Relaxed structures: P-3m1 SiTe2(10-10) on Fm-3m KH(100)

6 cells of SiTe2(10-10) on 10 of KH(100), with [1-21-3] along [011]; the film is strained by +3.2% and −0.5% in the plane and −1.1% along its normal. The learned potential PET-MAD placed the film on the substrate, for up to three pairs of terminations. DFT then relaxed up to 6 Å on each side of the interface, with the rest of the substrate held and the rest of the film rigid, and the same atoms of each slab alone.

The interface (70 H, 70 K, 24 Si and 48 Te atoms), relaxed in r2SCAN+rVV10:
212
Lattice="-7.9528 0 0 -3.9764 -19.882 0 0 0 48" pbc="T T F"
K -7.953 -15.906 7.343
K -3.977 -15.906 7.343
K -7.953 -11.929 7.343
K -3.977 -11.929 7.343
K -7.953 -7.953 7.343
K -3.977 -7.953 7.343
K -7.953 -3.977 7.343
K -3.977 -3.977 7.343
K -3.977 0 7.343
K 0 0 7.343
H -9.946 -17.895 7.39
H -5.97 -17.895 7.39
H -9.946 -13.919 7.39
H -5.97 -13.919 7.39
H -5.97 -9.942 7.39
H -1.994 -9.942 7.39
H -5.97 -5.966 7.39
H -1.994 -5.966 7.39
H -5.97 -1.99 7.39
H -1.993 -1.99 7.39
H -7.954 -19.878 10.153
H -3.978 -19.878 10.153
K -9.932 -17.886 10.157
K -5.955 -17.886 10.157
H -7.954 -15.902 10.153
H -3.978 -15.902 10.153
K -9.932 -13.909 10.157
K -5.955 -13.909 10.157
H -7.954 -11.925 10.153
H -3.978 -11.925 10.153
K -9.932 -9.933 10.157
K -5.955 -9.933 10.157
H -7.954 -7.949 10.153
H -3.978 -7.949 10.153
K -5.955 -5.957 10.157
K -1.979 -5.957 10.157
H -7.954 -3.973 10.153
H -3.978 -3.973 10.153
K -5.955 -1.98 10.157
K -1.979 -1.98 10.157
H -9.941 -17.894 12.964
H -5.965 -17.894 12.964
K -7.953 -15.906 12.964
K -3.976 -15.906 12.964
H -9.941 -13.917 12.964
H -5.965 -13.917 12.964
K -7.953 -11.929 12.964
K -3.976 -11.929 12.964
H -5.965 -9.941 12.964
H -1.988 -9.941 12.964
K -7.953 -7.953 12.964
K -3.976 -7.953 12.964
H -5.965 -5.965 12.964
H -1.988 -5.965 12.964
K -7.953 -3.976 12.964
K -3.976 -3.976 12.964
H -5.965 -1.988 12.964
H -1.988 -1.988 12.964
K -3.976 0 12.964
K 0 0 12.964
K -9.941 -17.894 15.776
K -5.965 -17.894 15.776
H -7.953 -15.906 15.776
H -3.976 -15.906 15.776
K -9.941 -13.917 15.776
K -5.965 -13.917 15.776
H -7.953 -11.929 15.776
H -3.976 -11.929 15.776
K -5.965 -9.941 15.776
K -1.988 -9.941 15.776
H -7.953 -7.953 15.776
H -3.976 -7.953 15.776
K -5.965 -5.965 15.776
K -1.988 -5.965 15.776
H -7.953 -3.976 15.776
H -3.976 -3.976 15.776
K -5.965 -1.988 15.776
K -1.988 -1.988 15.776
H -3.976 0 15.776
H 0 0 15.776
H -9.941 -17.894 18.587
H -5.965 -17.894 18.587
K -7.953 -15.906 18.587
K -3.976 -15.906 18.587
H -9.941 -13.917 18.587
H -5.965 -13.917 18.587
K -7.953 -11.929 18.587
K -3.976 -11.929 18.587
H -5.965 -9.941 18.587
H -1.988 -9.941 18.587
K -7.953 -7.953 18.587
K -3.976 -7.953 18.587
H -5.965 -5.965 18.587
H -1.988 -5.965 18.587
K -7.953 -3.976 18.587
K -3.976 -3.976 18.587
H -5.965 -1.988 18.587
H -1.988 -1.988 18.587
K -3.976 0 18.587
K 0 0 18.587
H -7.935 -19.878 21.379
K -9.938 -17.903 21.386
K -5.948 -17.891 21.413
H -7.943 -15.921 21.434
H -3.963 -15.904 21.388
K -9.912 -13.92 21.398
K -5.974 -13.927 21.378
H -7.948 -11.924 21.432
H -3.964 -11.929 21.353
K -9.927 -9.941 21.401
K -5.963 -9.935 21.385
H -7.944 -7.951 21.393
H -3.965 -7.969 21.437
K -5.939 -5.96 21.401
K -1.994 -5.973 21.39
H -7.954 -3.989 21.394
H -3.959 -3.973 21.412
K -5.967 -1.996 21.368
K -1.976 -1.988 21.396
H -0.003 0.001 21.437
H -9.932 -17.921 24.146
K -3.902 -15.916 24.15
H -5.923 -13.915 24.122
K -4.017 -11.914 24.06
K -7.903 -7.933 24.147
H -5.943 -2.026 24.078
K -3.996 -0.015 24.108
H -9.927 -13.912 24.202
H -9.923 -9.984 24.245
H -5.966 -9.921 24.165
H -1.967 -5.99 24.161
H -5.936 -5.946 24.181
K -7.969 -3.962 24.18
H -1.99 -1.966 24.204
H -5.933 -17.867 24.274
K -7.934 -15.912 24.318
K -7.93 -11.942 24.328
K -3.95 -7.957 24.341
K -3.942 -3.99 24.259
K -7.932 -0.017 24.357
Te -5.518 -2.041 27.333
Te -5.455 -15.356 27.373
Te -9.44 -8.712 27.351
Te -7.244 -18.777 27.454
Te -3.231 -12.172 27.477
Te -7.264 -5.509 27.45
Si -4.881 -13.438 28.934
Si -2.894 -10.12 28.93
Si -8.882 -6.797 28.936
Si -6.883 -3.479 28.931
Si -4.872 -0.18 28.95
Si -6.838 -16.774 28.955
Te -10.741 -18.582 29.733
Te -8.73 -15.294 29.732
Te -6.761 -11.949 29.722
Te -4.786 -8.651 29.724
Te -2.813 -5.317 29.734
Te -0.83 -2.02 29.73
Te -5.959 -17.52 31.202
Te -4.003 -14.203 31.174
Te -9.949 -10.859 31.172
Te -7.978 -7.55 31.172
Te -5.982 -4.226 31.169
Te -3.993 -0.946 31.192
Si -9.882 -19.38 31.955
Si -7.881 -16.076 31.963
Si -5.909 -12.75 31.952
Si -3.921 -9.433 31.954
Si -1.939 -6.115 31.95
Si -7.906 -2.803 31.951
Te -9.404 -17.417 33.52
Te -7.416 -14.103 33.52
Te -5.428 -10.789 33.52
Te -3.439 -7.476 33.52
Te -1.451 -4.162 33.52
Te -7.416 -0.848 33.52
Te -5.586 -17.333 34.61
Te -3.597 -14.02 34.61
Te -9.562 -10.706 34.61
Te -7.574 -7.392 34.61
Te -5.586 -4.079 34.61
Te -3.597 -0.765 34.61
Si -7.286 -18.566 36.099
Si -5.297 -15.252 36.099
Si -3.309 -11.938 36.099
Si -9.274 -8.625 36.099
Si -7.286 -5.311 36.099
Si -5.297 -1.997 36.099
Te -9.318 -17.327 36.796
Te -7.33 -14.014 36.796
Te -5.342 -10.7 36.796
Te -3.354 -7.386 36.796
Te -1.365 -4.073 36.796
Te -7.33 -0.759 36.796
Te -6.276 -19.186 38.321
Te -4.288 -15.872 38.321
Te -10.253 -12.559 38.321
Te -8.264 -9.245 38.321
Te -6.276 -5.931 38.321
Te -4.288 -2.618 38.321
Si -8.332 -17.912 39.108
Si -6.344 -14.598 39.108
Si -4.356 -11.285 39.108
Si -2.367 -7.971 39.108
Si -8.332 -4.657 39.108
Si -6.344 -1.344 39.108
Te -9.822 -19.272 40.648
Te -7.834 -15.958 40.648
Te -5.846 -12.645 40.648
Te -3.858 -9.331 40.648
Te -1.87 -6.017 40.648
Te -7.834 -2.704 40.648

The strained slab of P-3m1 SiTe2(10-10) alone (24 Si and 48 Te atoms), relaxed in r2SCAN+rVV10:
72
Lattice="-7.9528 0 0 -3.9764 -19.882 0 0 0 26.88" pbc="T T F"
Te -7.302 -18.74 6.836
Te -5.313 -15.426 6.837
Te -3.325 -12.112 6.837
Te -9.291 -8.798 6.836
Te -7.302 -5.485 6.837
Te -5.314 -2.171 6.837
Si -6.825 -16.774 8.357
Si -4.836 -13.46 8.357
Si -2.848 -10.146 8.357
Si -8.814 -6.832 8.357
Si -6.825 -3.519 8.357
Si -4.837 -0.204 8.357
Te -10.692 -18.608 9.167
Te -8.703 -15.295 9.166
Te -6.714 -11.98 9.166
Te -4.727 -8.668 9.165
Te -2.74 -5.355 9.165
Te -0.751 -2.041 9.167
Te -5.935 -17.547 10.588
Te -3.947 -14.235 10.588
Te -9.912 -10.922 10.588
Te -7.924 -7.606 10.588
Te -5.936 -4.294 10.588
Te -3.948 -0.98 10.588
Si -9.826 -19.418 11.381
Si -7.837 -16.105 11.382
Si -5.849 -12.791 11.381
Si -3.861 -9.477 11.381
Si -1.873 -6.163 11.381
Si -7.837 -2.85 11.382
Te -9.326 -17.47 12.951
Te -7.338 -14.156 12.951
Te -5.35 -10.842 12.951
Te -3.362 -7.529 12.951
Te -1.374 -4.215 12.951
Te -7.338 -0.901 12.951
Te -5.508 -17.386 14.042
Te -3.52 -14.073 14.042
Te -9.485 -10.759 14.042
Te -7.496 -7.445 14.042
Te -5.508 -4.132 14.042
Te -3.52 -0.818 14.042
Si -7.208 -18.619 15.531
Si -5.22 -15.305 15.531
Si -3.232 -11.991 15.531
Si -9.196 -8.678 15.531
Si -7.208 -5.364 15.531
Si -5.22 -2.05 15.531
Te -9.241 -17.38 16.228
Te -7.253 -14.067 16.228
Te -5.264 -10.753 16.228
Te -3.276 -7.439 16.228
Te -1.288 -4.126 16.228
Te -7.253 -0.812 16.228
Te -6.199 -19.239 17.752
Te -4.211 -15.925 17.752
Te -10.175 -12.612 17.752
Te -8.187 -9.298 17.752
Te -6.199 -5.984 17.752
Te -4.211 -2.671 17.752
Si -8.255 -17.965 18.539
Si -6.266 -14.651 18.539
Si -4.278 -11.338 18.539
Si -2.29 -8.024 18.539
Si -8.255 -4.71 18.539
Si -6.266 -1.397 18.539
Te -9.745 -19.325 20.079
Te -7.757 -16.011 20.079
Te -5.769 -12.698 20.079
Te -3.78 -9.384 20.079
Te -1.792 -6.07 20.079
Te -7.757 -2.757 20.079
